Relaxed structures from a DFT study of an adlayer of CH3O on Al/Ir-terminated IrAl(110)

They can include metastable forms and reference structures, such as a clean host or a free molecule. Learned potentials proposed many of the starting structures, and made any amorphous part.

A slab (Al32C8H24Ir32O8), relaxed in rev-vdW-DF2 with the first 32 atoms held:
104
Lattice="10.4141 0 0 -3.4714 9.8185 0 0 0 25" pbc="T T F"
Ir 0.868 1.227 6
Al 3.471 1.227 6
Ir 6.075 1.227 6
Al 8.678 1.227 6
Al 0 3.682 6
Ir 2.603 3.682 6
Al 5.207 3.682 6
Ir 7.81 3.682 6
Ir -0.868 6.136 6
Al 1.736 6.136 6
Ir 4.339 6.136 6
Al 6.943 6.136 6
Al -1.736 8.591 6
Ir 0.868 8.591 6
Al 3.471 8.591 6
Ir 6.075 8.591 6
Al 0 0 8.126
Ir 2.603 0 8.126
Al 5.207 0 8.126
Ir 7.81 0 8.126
Ir -0.868 2.455 8.126
Al 1.736 2.455 8.126
Ir 4.339 2.455 8.126
Al 6.943 2.455 8.126
Al -1.736 4.909 8.126
Ir 0.868 4.909 8.126
Al 3.471 4.909 8.126
Ir 6.075 4.909 8.126
Ir -2.603 7.364 8.126
Al 0 7.364 8.126
Ir 2.603 7.364 8.126
Al 5.207 7.364 8.126
Al 3.463 1.22 10.206
Ir 6.074 1.227 10.209
Al 8.677 1.227 10.216
Al 0.033 3.696 10.238
Ir 2.625 3.668 10.214
Ir 7.822 3.681 10.196
Ir -0.852 6.13 10.219
Al 1.727 6.133 10.24
Ir 4.382 6.108 10.243
Al 6.966 6.128 10.244
Al -1.73 8.566 10.232
Ir 0.887 8.574 10.2
Al 3.482 8.584 10.235
Ir 6.074 8.582 10.242
Ir 0.868 1.225 10.285
Al 5.231 3.667 10.253
Ir 4.433 2.303 12.202
Ir 9.483 2.532 12.202
Ir 1.089 4.795 12.239
Ir 2.756 7.247 12.188
Ir -2.461 7.291 12.246
Ir -0.782 9.706 12.191
Ir 4.434 9.794 12.219
Ir 6.29 4.775 12.264
Al 3.602 4.822 12.493
Al -1.529 4.993 12.536
Al 1.735 9.66 12.484
Al 6.953 9.753 12.542
Al 6.948 2.368 12.616
Al 5.253 7.313 12.579
Al 1.782 2.399 12.711
Al -0.317 7.687 13.726
O 0.805 1.098 13.843
O 4.781 5.562 13.837
O 6.492 8.062 13.84
O -0.137 5.742 13.922
O 1.594 8.178 13.857
O 6.884 1.127 14.031
O 3.15 2.76 14.002
H 3.352 8.42 14.924
H 3.494 0.94 14.996
C 3.632 2.026 15.137
H -0.18 4.012 15.056
C 2.305 8.15 15.115
H 8.407 2.006 15.161
C 0.017 5.086 15.196
C 4.704 5.198 15.233
C 6.721 7.68 15.21
C 0.692 1.055 15.281
C 7.551 1.317 15.274
H 4.706 2.226 15.266
H 6.876 6.593 15.269
H 3.805 4.587 15.395
O -0.691 8.199 15.371
H 5.594 4.621 15.524
H 2.26 7.134 15.536
H 10.121 0.657 15.554
H 1.048 5.213 15.566
H -2.791 8.18 15.567
H 1.478 0.406 15.687
H 7.919 0.355 15.668
H 0.797 2.073 15.683
H 4.638 6.107 15.847
H 5.842 7.971 15.811
H 1.845 8.87 15.808
H -0.701 5.504 15.918
H 6.844 1.746 16.009
H 3.091 2.356 16.043
C -0.545 8.017 16.742
H 0.308 7.365 17.013
H -1.453 7.564 17.195
H -0.384 8.989 17.253

A slab (Al32C8H24Ir32O8), relaxed in rev-vdW-DF2 with the first 32 atoms held:
104
Lattice="10.4141 0 0 -3.4714 9.8185 0 0 0 25" pbc="T T F"
Ir 0.868 1.227 6
Al 3.471 1.227 6
Ir 6.075 1.227 6
Al 8.678 1.227 6
Al 0 3.682 6
Ir 2.603 3.682 6
Al 5.207 3.682 6
Ir 7.81 3.682 6
Ir -0.868 6.136 6
Al 1.736 6.136 6
Ir 4.339 6.136 6
Al 6.943 6.136 6
Al -1.736 8.591 6
Ir 0.868 8.591 6
Al 3.471 8.591 6
Ir 6.075 8.591 6
Al 0 0 8.126
Ir 2.603 0 8.126
Al 5.207 0 8.126
Ir 7.81 0 8.126
Ir -0.868 2.455 8.126
Al 1.736 2.455 8.126
Ir 4.339 2.455 8.126
Al 6.943 2.455 8.126
Al -1.736 4.909 8.126
Ir 0.868 4.909 8.126
Al 3.471 4.909 8.126
Ir 6.075 4.909 8.126
Ir -2.603 7.364 8.126
Al 0 7.364 8.126
Ir 2.603 7.364 8.126
Al 5.207 7.364 8.126
Ir 0.889 1.217 10.239
Al 3.491 1.225 10.226
Ir 6.108 1.196 10.221
Al 8.667 1.227 10.228
Al 0.007 3.706 10.206
Ir 2.627 3.67 10.243
Al 5.222 3.655 10.231
Ir 7.803 3.683 10.201
Ir -0.867 6.13 10.209
Al 1.717 6.146 10.226
Ir 4.344 6.122 10.238
Al 6.965 6.143 10.222
Ir 0.87 8.583 10.215
Ir 6.07 8.597 10.198
Al -1.723 8.56 10.261
Al 3.484 8.587 10.262
Ir -0.869 2.506 12.143
Ir 4.568 2.302 12.219
Ir 1.01 4.842 12.195
Ir 6.202 4.829 12.179
Ir 2.677 7.249 12.201
Ir -0.772 9.743 12.218
Ir -2.581 7.332 12.274
Ir 4.49 9.762 12.288
Al 1.804 2.449 12.549
Al 5.257 7.323 12.483
Al 1.738 9.665 12.508
Al -3.399 9.807 12.46
Al 3.568 4.819 12.619
Al -1.648 4.972 12.843
Al 7.073 2.485 12.952
O 1.17 1.055 13.765
O 3.232 3.254 13.822
O 4.741 5.895 13.822
Al -0.457 7.692 13.755
O -0.144 5.739 13.945
O 1.456 8.198 13.895
O 7.091 0.997 14.116
O 7.984 3.806 14.23
H 3.186 8.356 15.019
C 3.713 2.922 15.138
C 1.141 0.934 15.205
H 8.812 1.505 15.189
H 4.742 3.289 15.249
H 0.202 4.085 15.152
C 0.4 5.167 15.157
H 1.489 5.323 15.168
C 4.889 6.038 15.248
C 2.107 8.267 15.187
C 7.907 0.884 15.283
H 3.721 1.83 15.259
H 4.75 9.657 15.423
H 0.312 0.271 15.488
H 5.358 7.01 15.47
O -0.745 8.037 15.471
H 2.079 0.49 15.561
H 0.981 1.93 15.648
C 7.826 4.026 15.637
H 5.523 5.242 15.652
H 3.898 5.995 15.727
H 7.651 7.53 15.683
H 1.728 9.143 15.734
H 7.788 5.104 15.85
H 1.882 7.365 15.769
H 3.062 3.386 15.901
H 6.895 3.554 15.991
H -0.06 5.647 16.033
H 7.329 1.206 16.168
H 8.663 3.583 16.203
C -1.842 7.722 16.274
H -1.651 6.822 16.897
H -2.063 8.546 16.981

A slab (Al32C9H27Ir32O9), relaxed in rev-vdW-DF2 with the first 32 atoms held:
109
Lattice="10.4141 0 0 -3.4714 9.8185 0 0 0 25" pbc="T T F"
Ir 0.868 1.227 6
Al 3.471 1.227 6
Ir 6.075 1.227 6
Al 8.678 1.227 6
Al 0 3.682 6
Ir 2.603 3.682 6
Al 5.207 3.682 6
Ir 7.81 3.682 6
Ir -0.868 6.136 6
Al 1.736 6.136 6
Ir 4.339 6.136 6
Al 6.943 6.136 6
Al -1.736 8.591 6
Ir 0.868 8.591 6
Al 3.471 8.591 6
Ir 6.075 8.591 6
Al 0 0 8.126
Ir 2.603 0 8.126
Al 5.207 0 8.126
Ir 7.81 0 8.126
Ir -0.868 2.455 8.126
Al 1.736 2.455 8.126
Ir 4.339 2.455 8.126
Al 6.943 2.455 8.126
Al -1.736 4.909 8.126
Ir 0.868 4.909 8.126
Al 3.471 4.909 8.126
Ir 6.075 4.909 8.126
Ir -2.603 7.364 8.126
Al 0 7.364 8.126
Ir 2.603 7.364 8.126
Al 5.207 7.364 8.126
Al 3.475 1.213 10.209
Ir 6.069 1.236 10.201
Al 8.667 1.241 10.195
Al 0.03 3.7 10.225
Ir 2.617 3.659 10.21
Al 5.192 3.687 10.25
Ir 7.79 3.699 10.249
Ir -0.86 6.12 10.227
Al 1.737 6.121 10.249
Ir 4.344 6.129 10.184
Al 6.943 6.139 10.218
Al -1.718 8.563 10.238
Ir 0.893 8.561 10.218
Al 3.477 8.586 10.246
Ir 6.071 8.616 10.243
Ir 0.894 1.2 10.257
Ir 9.523 2.489 12.139
Ir 7.859 0.05 12.211
Ir 4.469 2.309 12.191
Ir 1.108 4.793 12.231
Ir 5.956 4.994 12.212
Ir 2.774 7.204 12.214
Ir -2.484 7.278 12.219
Ir -0.763 9.705 12.207
Al 5.244 7.406 12.455
Al 1.747 9.628 12.496
Al -3.454 9.787 12.544
Al 1.792 2.415 12.596
Al -1.574 4.964 12.625
Al 6.976 2.554 12.718
Al 3.544 4.849 13.303
Al -0.369 7.64 13.728
O 1.032 1.036 13.799
O 6.42 8.254 13.766
O 3.191 2.96 13.937
O 7.515 4.136 13.851
O -0.175 5.691 13.915
O 1.529 8.153 13.89
O 6.873 1.198 14.022
O 3.914 5.483 14.935
H 3.703 1.252 15.011
H 3.265 8.204 15.027
C 3.738 2.346 15.125
H -0.101 3.991 15.101
C 0.917 1.039 15.239
H 8.505 1.806 15.18
H 4.786 2.657 15.238
C 7.263 4.519 15.219
C 0.127 5.066 15.181
C 6.364 7.898 15.171
C 2.179 8.188 15.182
C 7.569 1.225 15.264
H 5.83 6.942 15.262
H 6.19 4.426 15.429
H 1.196 5.187 15.398
H 7.568 5.565 15.358
O -0.904 7.964 15.375
H -0.101 0.742 15.519
H 7.812 0.202 15.583
H 1.106 2.054 15.615
H 7.388 7.83 15.557
H 1.634 0.328 15.663
H 5.802 8.671 15.715
H 1.854 9.087 15.728
H 1.917 7.289 15.753
H 7.844 3.877 15.898
H 6.926 1.685 16.038
H 3.16 2.66 16.007
H -0.482 5.527 15.972
C 3.748 5.318 16.306
H 2.795 4.822 16.587
C -0.624 8.166 16.722
H 4.561 4.711 16.759
H 3.764 6.301 16.82
H -0.134 9.143 16.915
H 0.04 7.386 17.149
H -1.56 8.153 17.318

A slab (Al32C9H27Ir32O9), relaxed in rev-vdW-DF2 with the first 32 atoms held:
109
Lattice="10.4141 0 0 -3.4714 9.8185 0 0 0 25" pbc="T T F"
Ir 0.868 1.227 6
Al 3.471 1.227 6
Ir 6.075 1.227 6
Al 8.678 1.227 6
Al 0 3.682 6
Ir 2.603 3.682 6
Al 5.207 3.682 6
Ir 7.81 3.682 6
Ir -0.868 6.136 6
Al 1.736 6.136 6
Ir 4.339 6.136 6
Al 6.943 6.136 6
Al -1.736 8.591 6
Ir 0.868 8.591 6
Al 3.471 8.591 6
Ir 6.075 8.591 6
Al 0 0 8.126
Ir 2.603 0 8.126
Al 5.207 0 8.126
Ir 7.81 0 8.126
Ir -0.868 2.455 8.126
Al 1.736 2.455 8.126
Ir 4.339 2.455 8.126
Al 6.943 2.455 8.126
Al -1.736 4.909 8.126
Ir 0.868 4.909 8.126
Al 3.471 4.909 8.126
Ir 6.075 4.909 8.126
Ir -2.603 7.364 8.126
Al 0 7.364 8.126
Ir 2.603 7.364 8.126
Al 5.207 7.364 8.126
Ir 0.849 1.245 10.216
Al 3.483 1.236 10.208
Ir 6.071 1.241 10.19
Al 8.675 1.247 10.242
Ir 2.609 3.659 10.236
Ir 7.787 3.709 10.235
Al 1.761 6.105 10.222
Ir 4.34 6.129 10.181
Al 6.927 6.137 10.212
Ir 0.887 8.547 10.244
Al -1.748 8.604 10.192
Al 3.477 8.601 10.235
Ir 6.046 8.629 10.202
Al -0.017 3.667 10.261
Al 5.197 3.683 10.281
Ir -0.854 6.126 10.251
Ir 2.531 0.02 12.157
Ir 7.678 0.147 12.214
Ir 4.446 2.347 12.245
Ir 9.333 2.53 12.235
Ir 1.021 4.823 12.204
Ir 5.883 5.069 12.229
Ir 2.761 7.24 12.191
Ir -2.627 7.44 12.154
Al 1.732 9.768 12.412
Al 0.01 7.373 12.513
Al 5.271 7.56 12.507
Al 1.616 2.359 12.65
Al 8.641 4.94 12.551
Al 6.885 2.552 13.304
Al 3.409 4.817 13.264
O -0.487 5.943 13.725
O 1.12 8.465 13.725
Al -2.994 9.453 13.711
O 0.23 1.553 13.902
O 2.977 2.94 13.923
O 7.321 4.466 13.906
O 5.521 8.972 13.898
O 6.647 1.899 14.947
O 3.669 5.553 14.867
H 7.221 6.265 14.944
H 3.942 8.204 15.005
H 3.001 1.199 15.056
C 6.992 5.2 15.113
C -0.09 2.092 15.204
C 3.261 2.262 15.172
H 0.171 3.158 15.21
C -0.271 5.882 15.151
C 1.216 8.726 15.151
C 4.85 8.8 15.175
H 5.917 5.098 15.312
O -2.305 9.039 15.276
H 1.793 9.652 15.295
H 9.248 1.972 15.386
H 4.33 2.357 15.393
H 0.804 5.955 15.351
H -0.65 4.926 15.533
H -0.812 6.71 15.63
H 1.732 7.891 15.642
H 0.2 8.842 15.553
H 4.582 9.784 15.579
H 5.513 8.254 15.861
H 0.493 1.564 15.973
H 2.657 2.71 15.973
H 7.585 4.811 15.952
C 3.339 5.356 16.209
C 6.744 2.214 16.305
H 2.359 4.858 16.355
H 7.724 2.651 16.586
H 5.97 2.937 16.631
C -2.505 8.832 16.64
H 4.094 4.736 16.736
H 3.296 6.329 16.74
H 6.611 1.299 16.918
H 7.605 7.787 16.862
H -3.281 9.493 17.074
H -1.568 9.021 17.202

A slab (Al32C9H27Ir32O9), relaxed in rev-vdW-DF2 with the first 32 atoms held:
109
Lattice="10.4141 0 0 -3.4714 9.8185 0 0 0 25" pbc="T T F"
Ir 0.868 1.227 6
Al 3.471 1.227 6
Ir 6.075 1.227 6
Al 8.678 1.227 6
Al 0 3.682 6
Ir 2.603 3.682 6
Al 5.207 3.682 6
Ir 7.81 3.682 6
Ir -0.868 6.136 6
Al 1.736 6.136 6
Ir 4.339 6.136 6
Al 6.943 6.136 6
Al -1.736 8.591 6
Ir 0.868 8.591 6
Al 3.471 8.591 6
Ir 6.075 8.591 6
Al 0 0 8.126
Ir 2.603 0 8.126
Al 5.207 0 8.126
Ir 7.81 0 8.126
Ir -0.868 2.455 8.126
Al 1.736 2.455 8.126
Ir 4.339 2.455 8.126
Al 6.943 2.455 8.126
Al -1.736 4.909 8.126
Ir 0.868 4.909 8.126
Al 3.471 4.909 8.126
Ir 6.075 4.909 8.126
Ir -2.603 7.364 8.126
Al 0 7.364 8.126
Ir 2.603 7.364 8.126
Al 5.207 7.364 8.126
Ir 0.849 1.245 10.216
Al 3.483 1.236 10.208
Ir 6.071 1.241 10.19
Al 8.675 1.247 10.242
Ir 2.609 3.659 10.236
Ir 7.787 3.708 10.235
Al 1.761 6.105 10.222
Ir 4.341 6.128 10.181
Al 6.927 6.137 10.212
Ir 0.887 8.547 10.245
Al -1.748 8.604 10.193
Al 3.477 8.601 10.235
Ir 6.046 8.628 10.202
Al -0.017 3.667 10.261
Al 5.197 3.683 10.281
Ir -0.854 6.126 10.251
Ir 2.531 0.021 12.157
Ir 7.678 0.147 12.214
Ir 4.446 2.347 12.245
Ir 9.334 2.529 12.235
Ir 1.021 4.824 12.204
Ir 5.882 5.069 12.23
Ir 2.761 7.239 12.191
Ir -2.626 7.44 12.154
Al 1.732 9.768 12.412
Al 0.01 7.374 12.513
Al 5.271 7.561 12.507
Al 1.616 2.36 12.65
Al 8.643 4.939 12.551
Al 6.885 2.553 13.303
Al 3.41 4.818 13.266
O -0.485 5.943 13.725
O 1.118 8.468 13.726
Al -2.994 9.451 13.71
O 0.23 1.552 13.902
O 2.977 2.943 13.922
O 7.322 4.466 13.905
O 5.52 8.971 13.899
O 6.646 1.9 14.947
O 3.671 5.554 14.868
H 7.226 6.268 14.941
H 3.936 8.214 15.005
H 2.997 1.204 15.061
C 6.995 5.203 15.111
C -0.266 5.881 15.15
C -0.092 2.09 15.204
C 3.26 2.268 15.173
H 0.174 3.155 15.213
C 1.213 8.73 15.151
C 4.848 8.802 15.175
H 5.921 5.102 15.312
H 0.81 5.953 15.347
O -2.303 9.041 15.275
H 1.79 9.655 15.296
H 9.245 1.975 15.382
H 4.328 2.362 15.395
H -0.644 4.924 15.532
H -0.805 6.709 15.632
H 1.728 7.894 15.643
H 0.196 8.847 15.553
H 4.588 9.787 15.582
H 5.507 8.249 15.86
H 0.486 1.558 15.973
H 2.655 2.719 15.973
H 7.589 4.814 15.951
C 3.346 5.361 16.211
C 6.744 2.217 16.303
H 2.364 4.869 16.363
H 7.725 2.654 16.583
H 5.971 2.941 16.63
C -2.505 8.821 16.636
H 4.101 4.739 16.737
H 3.31 6.335 16.74
H 7.603 7.775 16.848
H 6.612 1.304 16.918
H -3.283 9.479 17.075
H -1.569 9.005 17.201

A slab (Al32C9H27Ir32O9), relaxed in rev-vdW-DF2 with the first 32 atoms held:
109
Lattice="10.4141 0 0 -3.4714 9.8185 0 0 0 25" pbc="T T F"
Ir 0.868 1.227 6
Al 3.471 1.227 6
Ir 6.075 1.227 6
Al 8.678 1.227 6
Al 0 3.682 6
Ir 2.603 3.682 6
Al 5.207 3.682 6
Ir 7.81 3.682 6
Ir -0.868 6.136 6
Al 1.736 6.136 6
Ir 4.339 6.136 6
Al 6.943 6.136 6
Al -1.736 8.591 6
Ir 0.868 8.591 6
Al 3.471 8.591 6
Ir 6.075 8.591 6
Al 0 0 8.126
Ir 2.603 0 8.126
Al 5.207 0 8.126
Ir 7.81 0 8.126
Ir -0.868 2.455 8.126
Al 1.736 2.455 8.126
Ir 4.339 2.455 8.126
Al 6.943 2.455 8.126
Al -1.736 4.909 8.126
Ir 0.868 4.909 8.126
Al 3.471 4.909 8.126
Ir 6.075 4.909 8.126
Ir -2.603 7.364 8.126
Al 0 7.364 8.126
Ir 2.603 7.364 8.126
Al 5.207 7.364 8.126
Al 3.474 1.212 10.209
Ir 6.069 1.236 10.201
Al 8.667 1.241 10.194
Al 0.03 3.7 10.225
Ir 2.617 3.658 10.21
Al 5.192 3.686 10.25
Ir 7.79 3.698 10.249
Ir -0.86 6.119 10.227
Al 1.737 6.12 10.249
Ir 4.344 6.129 10.184
Al 6.943 6.138 10.218
Al -1.718 8.563 10.238
Ir 0.893 8.56 10.218
Al 3.476 8.586 10.246
Ir 6.07 8.615 10.243
Ir 0.894 1.2 10.257
Ir 9.522 2.488 12.139
Ir 7.859 0.048 12.21
Ir 4.468 2.308 12.19
Ir 1.108 4.792 12.232
Ir 5.956 4.993 12.212
Ir 2.774 7.203 12.215
Ir -2.484 7.277 12.219
Ir -0.764 9.704 12.207
Al 5.243 7.404 12.455
Al 1.747 9.627 12.495
Al -3.455 9.785 12.545
Al 1.789 2.413 12.598
Al -1.575 4.962 12.625
Al 6.975 2.553 12.717
Al 3.543 4.843 13.302
Al -0.37 7.638 13.728
O 1.027 1.033 13.8
O 6.417 8.251 13.767
O 3.187 2.952 13.938
O 7.513 4.134 13.851
O -0.176 5.69 13.916
O 1.528 8.151 13.89
O 6.873 1.197 14.021
O 3.914 5.474 14.934
H 3.691 1.234 14.999
H 3.265 8.208 15.025
C 3.731 2.327 15.121
H -0.102 3.989 15.101
C 0.908 1.031 15.24
H 8.503 1.808 15.178
H 4.781 2.633 15.237
C 7.259 4.515 15.219
C 0.122 5.065 15.182
C 6.36 7.891 15.172
C 2.179 8.184 15.182
C 7.569 1.225 15.262
H 5.824 6.936 15.262
H 6.187 4.415 15.43
H 1.19 5.189 15.404
H 7.559 5.562 15.359
O -0.906 7.966 15.374
H -0.112 0.737 15.517
H 7.815 0.202 15.581
H 1.1 2.045 15.62
H 7.385 7.821 15.558
H 1.622 0.317 15.664
H 1.924 7.281 15.748
H 5.799 8.664 15.718
H 1.849 9.079 15.732
H 7.844 3.875 15.897
H 6.926 1.682 16.038
H 3.155 2.636 16.005
H -0.491 5.523 15.972
C 3.74 5.295 16.304
H 2.793 4.784 16.573
C -0.625 8.158 16.723
H 4.558 4.696 16.757
H 3.739 6.274 16.826
H -0.147 9.139 16.923
H 0.049 7.382 17.141
H -1.56 8.129 17.32

A slab (Al32C10H30Ir32O10), relaxed in rev-vdW-DF2 with the first 32 atoms held:
114
Lattice="10.4141 0 0 -3.4714 9.8185 0 0 0 25" pbc="T T F"
Ir 0.868 1.227 6
Al 3.471 1.227 6
Ir 6.075 1.227 6
Al 8.678 1.227 6
Al 0 3.682 6
Ir 2.603 3.682 6
Al 5.207 3.682 6
Ir 7.81 3.682 6
Ir -0.868 6.136 6
Al 1.736 6.136 6
Ir 4.339 6.136 6
Al 6.943 6.136 6
Al -1.736 8.591 6
Ir 0.868 8.591 6
Al 3.471 8.591 6
Ir 6.075 8.591 6
Al 0 0 8.126
Ir 2.603 0 8.126
Al 5.207 0 8.126
Ir 7.81 0 8.126
Ir -0.868 2.455 8.126
Al 1.736 2.455 8.126
Ir 4.339 2.455 8.126
Al 6.943 2.455 8.126
Al -1.736 4.909 8.126
Ir 0.868 4.909 8.126
Al 3.471 4.909 8.126
Ir 6.075 4.909 8.126
Ir -2.603 7.364 8.126
Al 0 7.364 8.126
Ir 2.603 7.364 8.126
Al 5.207 7.364 8.126
Ir 0.857 1.227 10.234
Ir 6.071 1.234 10.198
Al 8.65 1.238 10.249
Al 3.477 1.252 10.241
Al -0.004 3.685 10.231
Ir 2.588 3.69 10.236
Al 5.226 3.673 10.228
Ir 7.804 3.69 10.209
Ir -0.872 6.143 10.198
Al 1.707 6.147 10.249
Ir 4.329 6.136 10.234
Al 6.948 6.161 10.241
Al -1.717 8.582 10.227
Ir 0.861 8.599 10.209
Al 3.467 8.595 10.231
Ir 6.059 8.6 10.237
Ir 2.5 0.089 12.185
Ir 7.616 0.138 12.236
Ir 9.392 2.526 12.215
Ir 4.284 2.588 12.208
Ir 0.674 5.046 12.236
Ir 5.972 4.998 12.185
Ir 2.449 7.435 12.215
Ir 7.756 7.497 12.208
Al 5.118 0.04 12.476
Al 10.279 0.029 12.54
Al 1.666 2.471 12.543
Al 3.337 4.938 12.54
Al 8.59 4.949 12.476
Al 5.138 7.38 12.543
O 0.409 1.368 13.821
Al 7.326 2.342 13.753
O 1.913 3.913 13.798
O 3.881 6.278 13.82
Al 0.384 7.253 13.753
O 5.386 8.823 13.796
O 7.386 4.324 13.891
O 0.442 9.234 13.891
O 5.482 2.22 14.032
O -1.46 7.127 14.032
H 5.117 4.047 14.941
H -1.825 8.954 14.942
H 3.401 0.999 15.124
H 3.818 2.857 15.089
C 4.908 2.984 15.095
H 0.267 3.775 15.068
C 1.322 4.078 15.104
H 6.872 5.905 15.126
H 7.29 7.764 15.088
C -2.034 7.891 15.095
H 3.741 8.685 15.068
C 4.797 8.987 15.104
C 3.931 0.045 15.196
C 7.404 4.952 15.197
C 0.352 1.243 15.264
C 3.822 6.153 15.264
H 8.329 0.222 15.364
O 7.915 2.202 15.428
H 1.38 5.133 15.362
O 0.973 7.114 15.428
H 0.035 0.232 15.534
H 4.974 0.217 15.497
H 3.501 5.142 15.533
H 8.447 5.125 15.497
H 1.354 1.419 15.679
H -0.372 1.958 15.667
H 4.825 6.324 15.679
H 3.1 6.87 15.666
H 1.87 3.467 15.842
H 5.345 8.373 15.84
H 6.925 4.307 15.936
H -0.021 9.22 15.935
H 5.302 2.66 16.072
H -1.641 7.566 16.072
C 7.563 1.853 16.726
C 0.624 6.767 16.727
H 6.755 1.093 16.777
H -0.182 6.004 16.78
H 8.433 1.43 17.273
H 7.222 2.732 17.314
H 1.495 6.347 17.274
H 0.28 7.646 17.313

A slab (Al32C10H30Ir32O10), relaxed in rev-vdW-DF2 with the first 32 atoms held:
114
Lattice="10.4141 0 0 -3.4714 9.8185 0 0 0 25" pbc="T T F"
Ir 0.868 1.227 6
Al 3.471 1.227 6
Ir 6.075 1.227 6
Al 8.678 1.227 6
Al 0 3.682 6
Ir 2.603 3.682 6
Al 5.207 3.682 6
Ir 7.81 3.682 6
Ir -0.868 6.136 6
Al 1.736 6.136 6
Ir 4.339 6.136 6
Al 6.943 6.136 6
Al -1.736 8.591 6
Ir 0.868 8.591 6
Al 3.471 8.591 6
Ir 6.075 8.591 6
Al 0 0 8.126
Ir 2.603 0 8.126
Al 5.207 0 8.126
Ir 7.81 0 8.126
Ir -0.868 2.455 8.126
Al 1.736 2.455 8.126
Ir 4.339 2.455 8.126
Al 6.943 2.455 8.126
Al -1.736 4.909 8.126
Ir 0.868 4.909 8.126
Al 3.471 4.909 8.126
Ir 6.075 4.909 8.126
Ir -2.603 7.364 8.126
Al 0 7.364 8.126
Ir 2.603 7.364 8.126
Al 5.207 7.364 8.126
Ir 0.875 1.225 10.199
Al 3.456 1.242 10.228
Ir 6.078 1.217 10.234
Al 8.683 1.224 10.231
Al 0.019 3.658 10.249
Ir 2.613 3.678 10.209
Al 5.228 3.694 10.241
Ir 7.823 3.669 10.237
Ir -0.864 6.126 10.234
Al 1.74 6.133 10.231
Ir 4.346 6.134 10.199
Al 6.928 6.15 10.228
Al -1.715 8.603 10.241
Ir 0.881 8.578 10.237
Al 3.49 8.567 10.249
Ir 6.085 8.587 10.209
Ir -0.674 2.316 12.236
Ir 4.457 2.386 12.185
Ir 0.985 4.786 12.215
Ir 6.218 4.9 12.208
Ir 2.797 7.226 12.236
Ir -2.486 7.294 12.184
Ir 4.457 9.696 12.215
Ir -0.724 9.809 12.208
Al 6.98 2.393 12.543
Al -1.665 4.79 12.541
Al 3.538 4.837 12.477
Al 0.039 7.302 12.543
Al -3.404 9.746 12.476
Al 1.807 9.699 12.54
O 6.359 0.838 13.822
Al 1.5 2.776 13.752
O 8.257 3.105 13.798
O -0.584 5.747 13.822
Al 4.972 7.685 13.752
O 1.315 8.013 13.798
O 3.347 3.491 13.892
O 6.82 8.399 13.89
O 1.997 0.995 14.032
O 5.467 5.904 14.032
H 3.84 1.257 14.945
H 7.31 6.162 14.944
C 2.906 0.706 15.096
H 8.672 1.504 15.065
C 8.605 2.6 15.104
H 5.008 3.528 15.129
H 6.615 4.543 15.09
C 6.375 5.614 15.096
H 1.728 6.41 15.063
C 1.665 7.506 15.104
H -1.93 8.439 15.123
H -0.323 9.454 15.088
C 3.933 3.716 15.198
C -3.006 8.622 15.195
C 6.258 0.737 15.264
C -0.685 5.648 15.266
H -0.836 3.007 15.367
O 1.17 3.281 15.428
H 2.64 7.909 15.364
O 4.644 8.193 15.427
H 5.413 0.096 15.53
H 3.751 4.757 15.499
H -1.533 5.01 15.531
H -3.191 9.662 15.499
H 7.175 0.296 15.668
H 6.084 1.738 15.682
H 0.229 5.202 15.668
H -0.855 6.649 15.683
H 7.844 2.91 15.84
H 0.906 7.818 15.841
H 3.482 3.049 15.936
H 6.961 7.952 15.932
H 2.467 0.967 16.073
H 5.937 5.878 16.072
C 0.958 2.836 16.727
C 4.434 7.752 16.727
H 0.514 1.819 16.78
H 3.987 6.737 16.783
H 1.9 2.812 17.317
H 0.266 3.513 17.272
H 5.378 7.727 17.314
H 3.746 8.434 17.271
